Relaxed structures from a DFT study of Cl substituting for Ni at the metastable form of the coincidence interface of Si-terminated NiSi2(111) with N-terminated TiN(111)

They can include metastable forms and reference structures, such as a clean host or a free molecule. Learned potentials proposed many of the starting structures, and made any amorphous part.

A periodic cell (ClNi31Si64), relaxed in r2SCAN:
96
Lattice="10.7722 0 0 0 10.7722 0 0 0 10.7722" pbc="T T T"
Ni 10.739 0.009 0.029
Ni 2.71 2.669 0.016
Ni 8.198 2.833 0.005
Ni 0.084 5.394 0.018
Ni 5.4 5.395 0.028
Ni 8.199 7.956 0.004
Ni 2.71 8.119 0.016
Cl 5.032 0.01 1.193
Si 1.273 1.345 1.386
Si 9.435 1.392 1.377
Si 6.898 1.567 1.377
Si 1.362 4.041 1.383
Si 4.049 4.091 1.369
Si 6.771 4.089 1.387
Si 9.491 4.103 1.393
Si 1.361 6.747 1.381
Si 4.05 6.698 1.37
Si 6.773 6.7 1.385
Si 9.49 6.684 1.393
Si 6.899 9.223 1.376
Si 1.273 9.441 1.386
Si 9.435 9.397 1.377
Si 3.713 1.629 1.716
Si 3.716 9.161 1.711
Ni 8.069 0.009 2.681
Ni 10.769 2.717 2.745
Ni 2.687 5.395 2.731
Ni 10.768 8.07 2.744
Ni 5.388 2.795 2.772
Ni 8.101 5.394 2.758
Ni 5.391 7.996 2.77
Ni 2.482 0.006 2.886
Si 9.397 1.349 4.058
Si 4.009 1.364 4.136
Si 6.714 1.354 4.068
Si 9.428 4.046 4.09
Si 1.348 4.051 4.081
Si 4.038 4.088 4.117
Si 6.745 4.07 4.109
Si 1.349 6.736 4.082
Si 4.038 6.701 4.115
Si 6.745 6.719 4.108
Si 9.429 6.741 4.09
Si 4.011 9.424 4.135
Si 6.715 9.436 4.069
Si 9.397 9.441 4.058
Si 1.247 1.383 4.177
Si 1.246 9.404 4.177
Ni 5.362 0.008 5.429
Ni 2.695 2.723 5.448
Ni 8.082 2.685 5.415
Ni 0.005 5.393 5.426
Ni 2.696 8.065 5.446
Ni 8.082 8.103 5.414
Ni 10.656 0.008 5.473
Ni 5.398 5.394 5.465
Si 1.301 1.36 6.745
Si 1.301 9.427 6.744
Si 4.027 1.368 6.799
Si 6.724 1.352 6.775
Si 9.368 1.354 6.819
Si 6.745 4.036 6.765
Si 9.43 4.035 6.751
Si 1.348 4.06 6.779
Si 4.047 4.054 6.784
Si 1.349 6.727 6.778
Si 4.047 6.734 6.784
Si 6.746 6.752 6.765
Si 9.43 6.752 6.751
Si 4.028 9.419 6.798
Si 6.724 9.436 6.775
Si 9.368 9.434 6.817
Ni 2.616 0.007 8.041
Ni 0.002 2.705 8.1
Ni 5.409 2.717 8.106
Ni 2.697 5.394 8.125
Ni 8.096 5.394 8.07
Ni 0.002 8.082 8.097
Ni 5.41 8.069 8.104
Ni 8.011 0.008 8.178
Si 1.332 1.347 9.446
Si 4.064 1.296 9.414
Si 9.411 1.373 9.448
Si 6.761 4.062 9.438
Si 9.486 4.1 9.424
Si 6.762 6.727 9.438
Si 9.486 6.688 9.424
Si 1.331 9.44 9.446
Si 9.413 9.415 9.447
Si 4.068 9.49 9.416
Si 1.373 4.023 9.45
Si 4.053 4.042 9.454
Si 4.053 6.747 9.452
Si 1.373 6.765 9.45
Si 6.679 1.349 9.607
Si 6.676 9.44 9.605

A periodic cell (ClN48Ni35Si72Ti36), relaxed in r2SCAN with the first 45 atoms held:
192
Lattice="9.52 3.2978 0 -7.616 6.5957 0 -0.0978 -0.2688 24.8727" pbc="T T T"
Ti 0.23 1.734 19.207
Ti 2.212 3.739 19.192
Ti -0.53 4.455 19.18
Ti 3.134 1.023 19.334
Ti -2.58 2.3 19.33
Ti -3.425 4.989 19.309
Ti -6.394 5.539 19.324
Ti 4.136 5.991 19.331
Ti 1.374 6.605 19.339
Ti 7.956 2.834 19.395
Ti 5.018 3.283 19.395
Ti -1.523 7.114 19.366
N 4.733 1.567 20.428
N 1.815 2.122 20.371
N -0.968 2.896 20.363
N 6.617 3.94 20.432
N 1.079 4.915 20.362
N 0.097 7.712 20.428
N 0.018 0.171 20.532
N 3.673 4.339 20.528
N -1.768 5.422 20.497
N -3.869 3.402 20.581
N -4.79 5.954 20.581
N 2.978 7.175 20.591
Si -5.063 4.414 21.464
Si 0.92 1.249 21.676
Si -1.271 4.122 21.666
Si 2.285 4.577 21.665
Si 6.45 4.294 22.107
Si 0.495 7.688 22.103
Si -3.096 7.839 22.106
Ni -3.22 3.271 22.644
Ni -4.995 6.576 22.648
Ni 2.54 6.683 22.647
Ni 0.652 3.313 22.863
Ni 8.339 3.252 22.881
Ni 4.474 3.402 22.885
Ni -1.339 6.583 22.905
Si -1.232 2.18 23.397
Si 2.574 2.246 23.407
Si 0.606 5.511 23.41
Si 6.363 2.216 23.459
Si -3.17 5.428 23.485
Si 4.391 5.565 23.486
Si 2.633 8.836 23.491
Si -3.099 3.562 0.072
Si -4.934 6.844 0.076
Si 2.655 6.919 0.076
Si 0.752 3.574 0.196
Si 4.521 3.622 0.212
Si 8.416 3.583 0.211
Si -1.18 6.828 0.225
Ni 2.663 2.422 0.925
Ni -1.195 2.491 0.917
Ni 6.454 2.479 0.913
Ni 0.782 5.805 0.919
Ni -3.078 5.728 0.971
Ni 4.524 5.815 0.976
Ni 2.694 9.081 0.986
Si 0.734 1.392 1.694
Si 2.641 4.649 1.674
Si -4.964 4.678 1.744
Si -1.138 4.676 1.679
Si 6.44 4.686 1.676
Si -3.057 7.942 1.693
Si 0.76 7.987 1.685
Si 2.654 2.441 3.246
Si -1.173 2.474 3.24
Si 6.452 2.471 3.244
Si 0.754 5.782 3.237
Si -3.072 5.75 3.268
Si 4.536 5.785 3.27
Si 2.663 9.071 3.283
Ni 0.725 1.391 4.035
Ni 2.629 4.633 3.991
Ni -1.14 4.676 4
Ni 6.447 4.671 3.994
Ni -3.054 7.941 4.026
Ni 0.739 7.979 4.009
Ni -4.965 4.676 4.07
Si -3.054 3.57 4.78
Si 0.733 3.57 4.839
Si 4.551 3.557 4.76
Si 8.345 3.57 4.798
Si -4.982 6.873 4.817
Si -1.143 6.862 4.811
Si 2.641 6.851 4.753
Si 2.637 4.632 6.331
Si 6.453 4.646 6.324
Si -1.155 4.652 6.343
Si 0.725 1.367 6.394
Si -4.966 4.674 6.382
Si -3.041 7.935 6.355
Si 0.761 7.948 6.352
Ni 4.572 3.542 7.04
Ni 2.675 6.824 7.006
Ni -3.048 3.547 7.06
Ni 8.338 3.551 7.099
Ni -1.124 6.835 7.124
Ni -4.974 6.879 7.125
Ni 0.723 3.577 7.188
Si 4.553 5.725 7.85
Si 6.427 2.441 7.917
Si 2.711 2.504 7.919
Si -3.049 5.747 7.878
Si 2.627 9.006 7.931
Si -1.193 2.407 7.96
Si 0.754 5.766 7.979
Si -3.118 3.494 9.397
Si 2.469 6.53 9.401
Si 0.724 3.24 9.458
Si 4.534 3.54 9.477
Si 8.236 3.471 9.524
Si -1.26 6.858 9.535
Si -4.976 7.012 9.492
Ni 6.348 2.417 10.145
Ni 4.508 5.673 10.108
Ni -3.211 5.804 10.127
Ni 2.682 2.605 10.238
Ni 2.287 8.617 10.163
Ni 0.681 1.103 10.254
Ni -1.403 2.305 10.261
Si -5.102 4.606 10.373
Cl -0.427 4.443 10.785
Si 4.529 1.487 11.238
Si 0.371 7.931 11.248
Si 6.446 4.353 11.307
Si 2.264 3.817 12.185
Si -3.488 5.056 12.248
Si -6.356 5.506 12.236
Si 4.166 6.103 12.23
Si 0.25 1.676 12.274
N 4.684 1.624 13.023
N 0.097 7.695 12.971
N 0.171 0.06 13.119
N 1.8 2.284 13.106
N -3.886 3.426 13.075
N 6.625 3.962 13.053
N 3.715 4.54 13.056
N 1.111 4.861 13.143
N -4.812 5.975 13.115
N 2.99 7.21 13.099
N -0.856 2.642 13.228
N -2.047 5.43 13.167
Ti 6.337 2.198 14.149
Ti -0.325 6.023 14.059
Ti -1.345 1.044 14.341
Ti 3.551 2.741 14.327
Ti -2.147 3.764 14.293
Ti -3.141 6.685 14.34
Ti 1.521 8.252 14.348
Ti 0.623 3.355 14.415
Ti 5.421 4.913 14.35
Ti 2.507 5.551 14.436
Ti 1.665 0.616 14.465
Ti -5.063 4.426 14.545
N 5.096 3.288 15.54
N -0.644 4.44 15.521
N 1.235 6.634 15.536
N -1.546 7.157 15.477
N 3.229 1.12 15.598
N 0.321 1.646 15.596
N -2.553 2.186 15.567
N 7.908 2.74 15.551
N 2.255 3.862 15.579
N -3.457 4.954 15.601
N -6.357 5.531 15.616
N 4.133 6.046 15.613
Ti 0.018 -0.011 16.823
Ti 4.769 1.652 16.81
Ti 1.947 2.211 16.807
Ti -0.96 2.741 16.785
Ti -3.824 3.285 16.844
Ti 6.66 3.842 16.818
Ti 3.825 4.44 16.82
Ti 0.942 4.987 16.77
Ti -1.902 5.499 16.762
Ti 2.878 7.189 16.85
Ti 0.015 7.716 16.795
Ti -4.732 6.063 16.853
N 1.577 0.555 18.041
N 0.637 3.315 17.964
N -2.213 3.881 18.02
N 2.561 5.504 18.033
N -0.282 6.103 18.037
N -1.319 1.111 18.051
N 6.357 2.206 18.112
N 3.531 2.714 18.055
N -5.066 4.412 18.084
N 5.395 4.93 18.087
N -3.13 6.611 18.07
N 1.572 8.275 18.085

A periodic cell (N48Ni36Si72Ti36), relaxed in r2SCAN with the first 45 atoms held:
192
Lattice="9.52 3.2978 0 -7.616 6.5957 0 -0.0978 -0.2688 24.8727" pbc="T T T"
Ti 0.23 1.734 19.207
Ti 2.212 3.739 19.192
Ti -0.53 4.455 19.18
Ti 3.134 1.023 19.334
Ti -2.58 2.3 19.33
Ti -3.425 4.989 19.309
Ti -6.394 5.539 19.324
Ti 4.136 5.991 19.331
Ti 1.374 6.605 19.339
Ti 7.956 2.834 19.395
Ti 5.018 3.283 19.395
Ti -1.523 7.114 19.366
N 4.733 1.567 20.428
N 1.815 2.122 20.371
N -0.968 2.896 20.363
N 6.617 3.94 20.432
N 1.079 4.915 20.362
N 0.097 7.712 20.428
N 0.018 0.171 20.532
N 3.673 4.339 20.528
N -1.768 5.422 20.497
N -3.869 3.402 20.581
N -4.79 5.954 20.581
N 2.978 7.175 20.591
Si -5.063 4.414 21.464
Si 0.92 1.249 21.676
Si -1.271 4.122 21.666
Si 2.285 4.577 21.665
Si 6.45 4.294 22.107
Si 0.495 7.688 22.103
Si -3.096 7.839 22.106
Ni -3.22 3.271 22.644
Ni -4.995 6.576 22.648
Ni 2.54 6.683 22.647
Ni 0.652 3.313 22.863
Ni 8.339 3.252 22.881
Ni 4.474 3.402 22.885
Ni -1.339 6.583 22.905
Si -1.232 2.18 23.397
Si 2.574 2.246 23.407
Si 0.606 5.511 23.41
Si 6.363 2.216 23.459
Si -3.17 5.428 23.485
Si 4.391 5.565 23.486
Si 2.633 8.836 23.491
Si -3.098 3.543 0.075
Si -4.935 6.824 0.08
Si 2.654 6.893 0.078
Si 0.751 3.549 0.2
Si 4.524 3.6 0.217
Si 8.418 3.554 0.215
Si -1.186 6.802 0.231
Ni 2.667 2.4 0.932
Ni -1.196 2.462 0.923
Ni 6.458 2.453 0.923
Ni 0.78 5.779 0.927
Ni -3.089 5.7 0.987
Ni 4.528 5.792 0.983
Ni 2.698 9.044 0.987
Si 0.737 1.356 1.686
Si -1.142 4.647 1.682
Si 2.645 4.626 1.679
Si 6.439 4.658 1.69
Si -3.055 7.915 1.705
Si 0.763 7.956 1.702
Si -4.969 4.645 1.777
Si -1.172 2.425 3.248
Si 0.755 5.735 3.249
Si 2.659 2.396 3.256
Si 6.456 2.426 3.26
Si -3.082 5.701 3.291
Si 4.54 5.74 3.285
Si 2.663 9.011 3.291
Ni 0.731 1.324 4.013
Ni -1.143 4.628 4.002
Ni 2.64 4.589 3.996
Ni 6.448 4.623 4.018
Ni -3.049 7.895 4.044
Ni 0.743 7.926 4.038
Ni -4.979 4.617 4.128
Si -3.046 3.518 4.81
Si 0.738 3.507 4.807
Si 4.553 3.507 4.787
Si 8.35 3.523 4.813
Si -4.98 6.829 4.835
Si -1.144 6.806 4.831
Si 2.629 6.782 4.817
Si 2.637 4.553 6.347
Si 0.728 1.291 6.374
Si -4.984 4.593 6.441
Si -1.145 4.595 6.351
Si 6.455 4.592 6.36
Si -3.043 7.88 6.386
Si 0.743 7.887 6.386
Ni -3.035 3.5 7.099
Ni 0.722 3.475 7.102
Ni 4.562 3.477 7.074
Ni 8.337 3.502 7.116
Ni 2.621 6.716 7.108
Ni -4.978 6.821 7.144
Ni -1.128 6.768 7.149
Si 6.449 2.376 7.937
Si -3.049 5.708 7.904
Si 4.576 5.66 7.882
Si 2.619 8.949 7.893
Si -1.15 2.368 8.001
Si 2.652 2.458 7.97
Si 0.704 5.619 8.019
Si -2.98 3.531 9.444
Si 0.668 3.435 9.512
Si 4.617 3.495 9.532
Si 2.567 6.544 9.493
Si -4.966 6.974 9.524
Si 8.311 3.437 9.576
Si -1.183 6.735 9.62
Ni 4.656 5.65 10.131
Ni 2.48 8.719 10.129
Ni 0.726 1.216 10.224
Ni 6.446 2.338 10.155
Ni 2.725 2.608 10.241
Ni -3.152 5.785 10.163
Ni -1.318 2.339 10.295
Ni 0.679 5.59 10.289
Si -5.014 4.561 10.389
Si 0.48 7.751 11.239
Si -3.032 8.074 11.242
Si 6.491 4.332 11.28
Si 2.237 3.864 12.147
Si 0.241 1.702 12.249
Si -6.337 5.521 12.244
Si 4.189 6.109 12.231
Si -3.466 5.045 12.268
N 4.697 1.633 13.024
N 6.628 3.963 13.036
N 3.7 4.555 13.034
N 0.123 7.717 12.993
N 0.18 0.077 13.098
N 1.799 2.312 13.072
N -3.875 3.427 13.096
N 1.063 4.888 13.075
N -4.797 5.979 13.114
N 3.001 7.218 13.086
N -0.87 2.662 13.203
N -2.039 5.439 13.177
Ti -0.329 6.032 14.04
Ti 6.346 2.208 14.142
Ti -1.342 1.056 14.328
Ti 3.54 2.756 14.308
Ti -2.147 3.767 14.303
Ti 5.425 4.917 14.347
Ti -3.14 6.695 14.346
Ti 1.528 8.265 14.349
Ti 0.617 3.364 14.393
Ti 2.5 5.562 14.416
Ti 1.667 0.632 14.452
Ti -5.064 4.433 14.548
N 7.911 2.75 15.544
N 5.095 3.293 15.529
N -0.641 4.447 15.517
N 1.237 6.641 15.531
N -1.544 7.165 15.476
N 3.229 1.131 15.591
N 0.32 1.659 15.582
N -2.553 2.189 15.563
N 2.249 3.873 15.56
N -3.457 4.961 15.604
N -6.355 5.544 15.611
N 4.128 6.051 15.606
Ti 0.019 -0.002 16.816
Ti 4.769 1.661 16.805
Ti 1.946 2.222 16.793
Ti -0.961 2.744 16.781
Ti -3.825 3.289 16.842
Ti 6.66 3.85 16.817
Ti 3.819 4.444 16.806
Ti 0.943 4.991 16.762
Ti -1.9 5.506 16.765
Ti 2.879 7.196 16.849
Ti 0.015 7.722 16.79
Ti -4.734 6.07 16.851
N 1.578 0.562 18.038
N -1.319 1.114 18.049
N 0.638 3.319 17.959
N -2.213 3.882 18.018
N 2.56 5.507 18.028
N -0.281 6.105 18.035
N 6.356 2.209 18.109
N 3.529 2.719 18.052
N -5.066 4.416 18.083
N 5.392 4.932 18.082
N -3.13 6.616 18.068
N 1.574 8.28 18.082

A periodic cell (ClN48Ni35Si72Ti36), relaxed in r2SCAN with the first 45 atoms held:
192
Lattice="9.52 3.2978 0 -7.616 6.5957 0 -0.0978 -0.2688 24.8727" pbc="T T T"
Ti 0.23 1.734 19.207
Ti 2.212 3.739 19.192
Ti -0.53 4.455 19.18
Ti 3.134 1.023 19.334
Ti -2.58 2.3 19.33
Ti -3.425 4.989 19.309
Ti -6.394 5.539 19.324
Ti 4.136 5.991 19.331
Ti 1.374 6.605 19.339
Ti 7.956 2.834 19.395
Ti 5.018 3.283 19.395
Ti -1.523 7.114 19.366
N 4.733 1.567 20.428
N 1.815 2.122 20.371
N -0.968 2.896 20.363
N 6.617 3.94 20.432
N 1.079 4.915 20.362
N 0.097 7.712 20.428
N 0.018 0.171 20.532
N 3.673 4.339 20.528
N -1.768 5.422 20.497
N -3.869 3.402 20.581
N -4.79 5.954 20.581
N 2.978 7.175 20.591
Si -5.063 4.414 21.464
Si 0.92 1.249 21.676
Si -1.271 4.122 21.666
Si 2.285 4.577 21.665
Si 6.45 4.294 22.107
Si 0.495 7.688 22.103
Si -3.096 7.839 22.106
Ni -3.22 3.271 22.644
Ni -4.995 6.576 22.648
Ni 2.54 6.683 22.647
Ni 0.652 3.313 22.863
Ni 8.339 3.252 22.881
Ni 4.474 3.402 22.885
Ni -1.339 6.583 22.905
Si -1.232 2.18 23.397
Si 2.574 2.246 23.407
Si 0.606 5.511 23.41
Si 6.363 2.216 23.459
Si -3.17 5.428 23.485
Si 4.391 5.565 23.486
Si 2.633 8.836 23.491
Si -3.099 3.568 0.071
Si -4.934 6.857 0.07
Si 2.657 6.921 0.073
Si 0.75 3.589 0.194
Si 4.525 3.637 0.215
Si 8.422 3.58 0.21
Si -1.185 6.836 0.226
Ni 2.659 2.442 0.913
Ni -1.192 2.493 0.902
Ni 6.458 2.487 0.914
Ni 0.779 5.816 0.923
Ni -3.091 5.735 0.969
Ni 4.529 5.831 0.989
Ni 2.709 9.079 0.976
Si 0.738 1.392 1.671
Si -1.146 4.681 1.655
Si 2.644 4.666 1.674
Si 6.444 4.696 1.676
Si -3.065 7.956 1.678
Si 0.77 7.999 1.684
Si -4.963 4.688 1.786
Si -1.172 2.487 3.222
Si 2.647 2.469 3.232
Si 6.458 2.489 3.242
Si 0.753 5.797 3.239
Si -3.086 5.769 3.267
Si 4.547 5.812 3.29
Si 2.679 9.075 3.277
Ni 0.726 1.391 3.987
Ni -1.154 4.686 3.96
Ni 2.641 4.661 3.992
Ni 6.461 4.689 3.994
Ni -3.071 7.973 3.998
Ni 0.759 7.998 4.006
Ni -4.959 4.696 4.15
Si -1.158 6.883 4.742
Si -3.033 3.577 4.816
Si 0.729 3.582 4.771
Si 4.56 3.582 4.755
Si 8.357 3.593 4.8
Si -4.986 6.92 4.839
Si 2.641 6.855 4.814
Si 0.699 1.406 6.339
Si 2.643 4.644 6.333
Si -1.161 4.687 6.297
Si 6.478 4.697 6.331
Si -3.059 8 6.333
Si 0.746 7.965 6.335
Si -4.96 4.693 6.454
Ni 4.597 3.592 7.028
Ni -1.154 6.886 7.012
Ni -3.005 3.58 7.133
Ni 0.685 3.589 7.054
Ni 8.341 3.583 7.111
Ni 2.644 6.825 7.121
Ni -5.004 7.007 7.162
Si -3.021 5.798 7.82
Si 6.465 2.452 7.894
Si 0.688 5.738 7.93
Si 4.622 5.746 7.897
Si 2.554 9.03 7.878
Si -1.135 2.412 8.014
Si 2.637 2.702 8.018
Si -5.055 6.478 9.299
Si 4.636 3.486 9.43
Si -1.173 6.765 9.366
Si 0.586 3.527 9.484
Si 2.644 6.433 9.482
Si -2.843 3.399 9.601
Si 8.342 3.359 9.61
Ni 6.367 2.294 10.143
Ni 2.609 4.185 10.085
Ni -3.051 5.668 10.058
Ni 2.498 8.62 10.114
Ni 4.749 5.597 10.193
Ni 0.568 5.676 10.237
Ni -1.033 2.209 10.331
Si -4.912 4.495 10.565
Cl 2.561 1.294 10.865
Si 6.591 4.315 11.297
Si 0.455 7.762 11.267
Si -1.374 4.961 11.371
Si -2.698 7.727 11.365
Si 0.156 1.777 12.211
Si 2.142 4.041 12.234
Si -6.277 5.499 12.285
Si 4.245 6.066 12.312
N 0.182 0.121 13.01
N 4.736 1.586 13.028
N 1.739 2.421 13.015
N -1.806 5.383 13.045
N 0.13 7.727 13.025
N 6.651 3.922 13.054
N 3.685 4.529 13.1
N 3.002 7.192 13.102
N -4.876 6.017 13.24
N -0.89 2.684 13.279
N -3.909 3.244 13.272
N 1.046 4.944 13.251
Ti 6.357 2.179 14.175
Ti -2.247 3.796 14.215
Ti -0.282 6.07 14.185
Ti -3.197 6.544 14.181
Ti 3.544 2.718 14.283
Ti 1.629 0.617 14.443
Ti -1.34 1.068 14.352
Ti 5.426 4.865 14.381
Ti 1.547 8.276 14.357
Ti 0.6 3.363 14.451
Ti -5.028 4.419 14.502
Ti 2.52 5.578 14.487
N 3.232 1.099 15.543
N 5.079 3.253 15.546
N -1.569 7.146 15.471
N 0.308 1.658 15.597
N -2.553 2.185 15.572
N 7.914 2.749 15.558
N 2.257 3.853 15.586
N -0.652 4.439 15.55
N -3.438 4.952 15.559
N -6.354 5.539 15.619
N 1.254 6.654 15.582
N 4.13 6.044 15.652
Ti 0.01 0.015 16.833
Ti 4.773 1.638 16.781
Ti 1.934 2.205 16.806
Ti -0.96 2.739 16.796
Ti -3.817 3.295 16.836
Ti 6.644 3.831 16.832
Ti 3.823 4.409 16.837
Ti 0.964 4.997 16.806
Ti -1.905 5.508 16.752
Ti -4.718 6.059 16.816
Ti 0.032 7.723 16.812
Ti 2.863 7.204 16.868
N 1.582 0.552 18.037
N 3.53 2.7 18.049
N 0.64 3.314 17.965
N -2.217 3.888 18.021
N 2.571 5.509 18.041
N -0.285 6.107 18.04
N -1.327 1.115 18.056
N 6.348 2.202 18.114
N -5.061 4.418 18.085
N 5.395 4.93 18.089
N -3.134 6.604 18.067
N 1.576 8.282 18.093

A periodic cell (N48Ni36Si72Ti36), relaxed in r2SCAN with the first 45 atoms held:
192
Lattice="9.52 3.2978 0 -7.616 6.5957 0 -0.0978 -0.2688 24.8727" pbc="T T T"
Ti 0.23 1.734 19.207
Ti 2.212 3.739 19.192
Ti -0.53 4.455 19.18
Ti 3.134 1.023 19.334
Ti -2.58 2.3 19.33
Ti -3.425 4.989 19.309
Ti -6.394 5.539 19.324
Ti 4.136 5.991 19.331
Ti 1.374 6.605 19.339
Ti 7.956 2.834 19.395
Ti 5.018 3.283 19.395
Ti -1.523 7.114 19.366
N 4.733 1.567 20.428
N 1.815 2.122 20.371
N -0.968 2.896 20.363
N 6.617 3.94 20.432
N 1.079 4.915 20.362
N 0.097 7.712 20.428
N 0.018 0.171 20.532
N 3.673 4.339 20.528
N -1.768 5.422 20.497
N -3.869 3.402 20.581
N -4.79 5.954 20.581
N 2.978 7.175 20.591
Si -5.063 4.414 21.464
Si 0.92 1.249 21.676
Si -1.271 4.122 21.666
Si 2.285 4.577 21.665
Si 6.45 4.294 22.107
Si 0.495 7.688 22.103
Si -3.096 7.839 22.106
Ni -3.22 3.271 22.644
Ni -4.995 6.576 22.648
Ni 2.54 6.683 22.647
Ni 0.652 3.313 22.863
Ni 8.339 3.252 22.881
Ni 4.474 3.402 22.885
Ni -1.339 6.583 22.905
Si -1.232 2.18 23.397
Si 2.574 2.246 23.407
Si 0.606 5.511 23.41
Si 6.363 2.216 23.459
Si -3.17 5.428 23.485
Si 4.391 5.565 23.486
Si 2.633 8.836 23.491
Si -3.105 3.559 0.077
Si -4.938 6.845 0.08
Si 2.653 6.909 0.08
Si 0.739 3.575 0.201
Si 4.52 3.618 0.217
Si 8.416 3.572 0.216
Si -1.187 6.823 0.232
Ni 2.655 2.429 0.926
Ni -1.208 2.481 0.925
Ni 6.455 2.476 0.926
Ni 0.777 5.803 0.938
Ni -3.091 5.724 0.985
Ni 4.523 5.806 0.986
Ni 2.7 9.066 0.987
Si 0.729 1.382 1.683
Si 2.64 4.649 1.691
Si -1.147 4.669 1.683
Si 6.431 4.679 1.707
Si -3.066 7.945 1.696
Si 0.761 7.985 1.704
Si -4.968 4.661 1.776
Si 2.639 2.444 3.251
Si -1.193 2.461 3.253
Si 6.444 2.464 3.265
Si -3.087 5.739 3.288
Si 0.746 5.776 3.261
Si 4.534 5.769 3.292
Si 2.666 9.049 3.292
Ni 0.715 1.37 4.003
Ni 2.631 4.633 4.017
Ni -1.152 4.663 4.004
Ni 6.432 4.655 4.047
Ni -3.076 7.947 4.025
Ni 0.743 7.976 4.039
Ni -4.969 4.641 4.12
Si 4.533 3.546 4.822
Si -3.044 3.554 4.842
Si 0.729 3.552 4.819
Si 8.343 3.573 4.829
Si 2.629 6.83 4.825
Si -4.996 6.862 4.807
Si -1.166 6.859 4.792
Si 0.709 1.361 6.362
Si -4.971 4.621 6.434
Si 2.624 4.623 6.378
Si 6.435 4.646 6.399
Si -1.158 4.654 6.361
Si -3.09 7.942 6.371
Si 0.728 7.959 6.382
Ni -3.013 3.546 7.15
Ni 0.716 3.54 7.122
Ni 4.517 3.524 7.125
Ni 8.339 3.574 7.136
Ni -5.02 6.847 7.09
Ni 2.618 6.807 7.117
Ni -1.174 6.857 7.08
Si 6.444 2.458 7.933
Si 4.571 5.726 7.92
Si -3.086 5.77 7.875
Si 2.6 9.024 7.905
Si 2.611 2.444 7.98
Si 0.679 5.725 7.968
Si -1.122 2.425 8.066
Si 2.565 6.717 9.476
Si -5.096 6.85 9.473
Si -1.231 6.878 9.492
Si 0.761 3.535 9.552
Si 4.547 3.504 9.593
Si 8.363 3.501 9.613
Si -2.842 3.551 9.595
Ni -3.126 5.83 10.094
Ni 2.677 2.317 10.235
Ni 6.426 2.424 10.159
Ni 4.81 5.718 10.176
Ni 0.531 5.757 10.242
Ni 2.56 8.848 10.157
Ni 2.667 4.653 10.289
Ni -1.038 2.368 10.381
Si -4.906 4.622 10.534
Si -3.016 7.999 11.224
Si 6.601 4.391 11.315
Si -1.407 4.982 11.327
Si 0.466 7.851 11.258
Si 0.173 1.761 12.197
Si 2.18 3.974 12.25
Si -6.291 5.55 12.293
Si 4.203 6.077 12.275
N 0.154 0.129 13.043
N 4.716 1.617 12.989
N 1.765 2.355 12.962
N -1.816 5.383 13.014
N 0.134 7.744 13.013
N 6.653 3.948 13.06
N 3.692 4.528 13.11
N 2.996 7.216 13.084
N 1.059 4.914 13.228
N -4.877 6.043 13.216
N -0.882 2.677 13.274
N -3.93 3.251 13.251
Ti 6.346 2.179 14.144
Ti -0.28 6.066 14.148
Ti -3.18 6.57 14.132
Ti -2.252 3.799 14.19
Ti 3.553 2.713 14.296
Ti 1.634 0.624 14.442
Ti -1.342 1.072 14.351
Ti 0.596 3.354 14.431
Ti 5.414 4.879 14.368
Ti 1.546 8.278 14.355
Ti -5.027 4.433 14.481
Ti 2.514 5.577 14.479
N -1.567 7.148 15.444
N 3.239 1.099 15.539
N 5.085 3.259 15.539
N -0.648 4.436 15.529
N -3.438 4.959 15.539
N 0.309 1.661 15.597
N -2.556 2.192 15.564
N 7.91 2.75 15.552
N 2.254 3.855 15.58
N -6.353 5.542 15.613
N 4.127 6.053 15.641
N 1.248 6.653 15.57
Ti -1.906 5.511 16.732
Ti 0.012 0.016 16.831
Ti 4.773 1.639 16.775
Ti 1.934 2.211 16.805
Ti -0.96 2.743 16.792
Ti -3.819 3.295 16.829
Ti 6.643 3.834 16.83
Ti 3.823 4.412 16.83
Ti 0.963 4.997 16.795
Ti -4.717 6.062 16.809
Ti 0.03 7.723 16.801
Ti 2.863 7.204 16.859
N 1.584 0.553 18.034
N 3.532 2.701 18.046
N 0.639 3.316 17.963
N -2.217 3.891 18.013
N 2.569 5.51 18.036
N -0.286 6.105 18.033
N -1.327 1.117 18.053
N 6.349 2.202 18.11
N -5.062 4.42 18.079
N 5.394 4.933 18.085
N -3.132 6.603 18.06
N 1.575 8.282 18.088
